Relaxed point defects in K4Hg2SePo (I41/amd)

Each is one defect in a periodic cell, named by the atoms that it adds and removes. Nearby atoms may have rearranged, and its site needn't be the most stable one. Unless it was free, the lattice is the bulk crystal's, which may come from another functional.

One Se vacancy (Hg16K32Po8Se7), relaxed in r2SCAN+rVV10:
63
Lattice="-8.1224 -8.1224 0 8.1224 -8.1224 0 0 -16.2447 15.9314" pbc="T T T"
Se 0 -8.122 0
Po -4.061 -4.061 0
Po 4.061 -4.061 0
Hg -4.211 -8.122 0.31
Hg 4.211 -8.122 0.31
K -1.797 -10.128 1.963
K 1.797 -10.128 1.963
K -1.797 -6.116 1.963
K 1.797 -6.116 1.963
K -1.85 -14.124 2.064
K 1.85 -14.124 2.064
K -6.272 -10.244 2.064
K 6.272 -10.244 2.064
Hg -4.061 -12.184 3.745
Hg 4.061 -12.184 3.745
Po -4.053 -16.245 4
Po 4.053 -16.245 4
Se 0 -12.159 3.994
Se 0 -4.086 3.994
Hg 0 -16.245 4.166
Hg 0 -8.122 4.281
K -2.007 -18.503 5.994
K 2.007 -18.503 5.994
K -6.1 -13.981 5.983
K -2.007 -13.986 5.994
K 2.007 -13.986 5.994
K 6.1 -13.981 5.983
K -2.022 -10.386 5.983
K 2.022 -10.386 5.983
Hg -4.068 -16.245 7.641
Hg 4.068 -16.245 7.641
Po 0 -16.245 7.966
Se -4.061 -12.184 7.966
Se 4.061 -12.184 7.966
Po 0 -8.122 7.966
Hg 0 -20.312 8.29
Hg 0 -12.177 8.29
K -2.264 -22.345 9.949
K 2.264 -22.345 9.949
K -5.859 -18.267 9.949
K -2.258 -18.251 9.937
K 2.258 -18.251 9.937
K 5.859 -18.267 9.949
K -2.258 -14.238 9.937
K 2.258 -14.238 9.937
Hg 0 -24.367 11.65
Hg 0 -16.245 11.765
Se -4.037 -24.367 11.937
Se 4.037 -24.367 11.937
Po 0 -20.298 11.931
Po 0 -12.191 11.931
Hg -4.061 -20.306 12.186
Hg 4.061 -20.306 12.186
K -6.001 -22.517 13.867
K 6.001 -22.517 13.867
K -2.121 -18.095 13.867
K 2.121 -18.095 13.867
K -2.006 -26.164 13.969
K 2.006 -26.164 13.969
K -2.006 -22.57 13.969
K 2.006 -22.57 13.969
Hg 0 -28.578 15.621
Hg 0 -20.156 15.621
